Relaxed surfaces of TaCuAg2S4 (P-42m)

Miller indices refer to the conventional cell with roughly a = 5.9 Å, c = 5.5 Å. A slab's termination, or an adsorbate's site, needn't be the most stable one. Unless it was free, the lattice is the bulk crystal's, which may come from another functional.

A (100) slab (12 Ag, 6 Cu, 24 S and 6 Ta atoms), relaxed in r2SCAN:
48
Lattice="8.2162 0 0 0.6239 8.1925 0 0 0 32.9788" pbc="T T F"
Ag 0 0 7.668
S 6.299 3.924 9.109
S 2.541 4.268 9.109
S 6.276 0.118 9.192
S 2.564 8.074 9.192
Ta 4.42 4.096 10.413
Ta 0 0 10.517
Cu 6.321 2.063 10.464
Ag 2.133 2.157 10.456
Ag 6.707 6.035 10.456
Cu 2.519 6.13 10.464
S 4.386 2.178 11.74
S 4.454 6.014 11.74
S 8.196 1.92 11.802
S 0.644 6.273 11.802
Ag 4.42 4.096 13.447
Ag 0 0 13.505
S 6.304 0.126 15.201
S 6.334 3.941 15.163
S 2.506 4.252 15.163
S 2.536 8.066 15.201
Ta 0 0 16.513
Cu 6.314 2.045 16.489
Ag 2.178 2.083 16.489
Ta 4.42 4.096 16.466
Cu 2.526 6.148 16.489
Ag 6.662 6.11 16.489
S 8.206 1.92 17.816
S 4.401 2.18 17.778
S 4.439 6.012 17.778
S 0.634 6.272 17.816
Ag 0 0 19.531
Ag 4.42 4.096 19.474
S 6.301 0.112 21.239
S 6.333 3.93 21.177
S 2.507 4.262 21.177
S 2.539 8.081 21.239
Cu 6.333 2.05 22.515
Ag 2.107 2.133 22.523
Ta 4.42 4.096 22.461
Cu 2.507 6.143 22.515
Ag 6.733 6.059 22.523
Ta 0 0 22.566
S 4.391 2.153 23.787
S 4.45 6.039 23.787
S 8.187 1.887 23.87
S 0.653 6.305 23.87
Ag 4.42 4.096 25.31

A (100) slab (6 Ag, 3 Cu, 12 S and 3 Ta atoms), relaxed in r2SCAN with the first 11 atoms held:
24
Lattice="5.5848 0 0 0 6.0263 0 0 0 31.2732" pbc="T T F"
Ag 0 0 11.771
S 1.404 1.308 13.476
S 4.181 4.719 13.476
Ta 0 0 14.784
Cu 2.792 0 14.784
Ag 0 3.013 14.784
S 4.181 1.308 16.091
S 1.404 4.719 16.091
Ag 0 0 17.797
S 1.404 1.308 19.503
S 4.181 4.719 19.503
S 1.379 1.263 7.47
S 4.205 4.764 7.47
Ag 0 3.013 8.68
Ta 0 0 8.776
Cu 2.792 0 8.759
S 4.182 1.322 10.089
S 1.403 4.704 10.089
Ta 0 0 20.792
Cu 2.792 0 20.811
Ag 0 3.013 20.797
S 4.172 1.312 22.135
S 1.413 4.714 22.135
Ag 0 0 23.73

A (001) slab (12 Ag, 6 Cu, 24 S and 6 Ta atoms), relaxed in r2SCAN:
48
Lattice="8.5224 0 0 0 8.5224 0 0 0 31.6544" pbc="T T F"
Cu 0 0 7.748
S 4.261 2.392 8.817
S 4.261 6.13 8.817
S 0 1.869 8.88
S 0 6.654 8.88
Ta 4.261 4.261 10.151
Ta 0 0 10.329
Ag 2.215 2.06 10.26
Ag 6.307 2.06 10.26
Ag 2.215 6.462 10.26
Ag 6.307 6.462 10.26
S 2.416 4.261 11.586
S 6.106 4.261 11.586
S 1.849 0 11.713
S 6.673 0 11.713
Cu 4.261 4.261 12.972
Cu 0 0 13.096
S 4.261 2.409 14.376
S 4.261 6.113 14.376
S 0 1.847 14.472
S 0 6.676 14.472
Ag 2.166 2.096 15.827
Ag 6.357 2.096 15.827
Ta 4.261 4.261 15.774
Ag 2.166 6.427 15.827
Ag 6.357 6.427 15.827
Ta 0 0 15.881
S 2.415 4.261 17.183
S 6.108 4.261 17.183
S 1.852 0 17.279
S 6.67 0 17.279
Cu 4.261 4.261 18.559
Cu 0 0 18.683
S 4.261 2.412 19.941
S 4.261 6.111 19.941
S 0 1.845 20.068
S 0 6.677 20.068
Ta 4.261 4.261 21.326
Ag 2.201 2.046 21.394
Ag 6.321 2.046 21.394
Ag 2.201 6.476 21.394
Ag 6.321 6.476 21.394
Ta 0 0 21.503
S 1.869 0 22.837
S 6.654 0 22.837
S 2.392 4.261 22.774
S 6.13 4.261 22.774
Cu 4.261 4.261 23.907

A (110) slab (6 Ag, 3 Cu, 12 S and 3 Ta atoms), relaxed in r2SCAN:
24
Lattice="5.5848 0 0 0 8.5224 0 0 0 27.6836" pbc="T T F"
S 1.397 4.205 7.735
Ag 0.227 2.037 7.847
S 4.199 6.088 9.475
Cu 2.781 4.275 9.575
Ta 5.574 4.271 9.586
S 4.154 2.385 9.669
S 1.391 4.331 11.435
Ag 5.465 6.436 11.654
Ag 0.049 2.191 11.777
S 1.368 0.002 11.993
Cu 2.758 0.001 13.842
S 4.153 1.852 13.842
S 4.141 6.676 13.842
Ta 5.55 8.519 13.842
S 1.368 0.002 15.69
Ag 0.049 2.191 15.907
Ag 5.465 6.436 16.029
S 1.391 4.331 16.248
S 4.154 2.385 18.014
Cu 2.781 4.275 18.108
Ta 5.574 4.271 18.098
S 4.199 6.088 18.208
Ag 0.227 2.037 19.837
S 1.397 4.205 19.948

A (101) slab (12 Ag, 6 Cu, 24 S and 6 Ta atoms), relaxed in r2SCAN:
48
Lattice="8.2162 0 0 0 12.0525 0 0 0 27.1887" pbc="T T F"
S 3.875 4.902 7.62
Cu 2.019 6.028 7.702
S 4.402 10.705 7.75
S 1.929 1.314 9.015
Ta 3.859 0.116 9.43
Ag 3.688 3.11 9.444
S 1.717 7.345 9.428
Ag 3.392 9.15 9.534
Ta 3.779 6.133 9.591
Ag 6.072 10.039 9.641
S 5.669 1.497 9.697
S 5.653 7.43 9.781
Ag 1.459 0.33 11.27
S 3.643 10.956 11.437
Cu 5.614 0.137 11.539
S 3.753 4.767 11.463
Ag 1.516 5.935 11.595
S 7.612 10.811 11.551
Cu 5.612 6.134 11.68
S 7.482 4.762 11.79
Ta 7.622 0.058 13.497
S 5.696 1.335 13.476
Ag 7.623 9.1 13.479
S 1.285 1.409 13.6
S 5.684 7.435 13.589
Ag 7.562 3.074 13.71
Ta 7.563 6.084 13.691
S 1.273 7.361 13.713
S 7.702 10.788 15.399
Cu 1.357 0.108 15.509
S 7.572 4.785 15.637
Cu 1.354 6.163 15.649
Ag 5.453 11.961 15.594
S 3.216 10.794 15.726
S 3.325 4.93 15.752
Ag 5.509 6.356 15.918
S 1.316 1.404 17.408
Ag 0.896 4.013 17.547
S 1.299 7.523 17.492
Ta 3.189 0.107 17.598
Ag 3.577 3.123 17.655
Ag 3.281 9.136 17.744
S 5.251 1.319 17.761
Ta 3.11 6.143 17.758
S 5.04 7.34 18.173
S 2.567 4.679 19.438
Cu 4.95 0.002 19.487
S 3.093 10.928 19.569
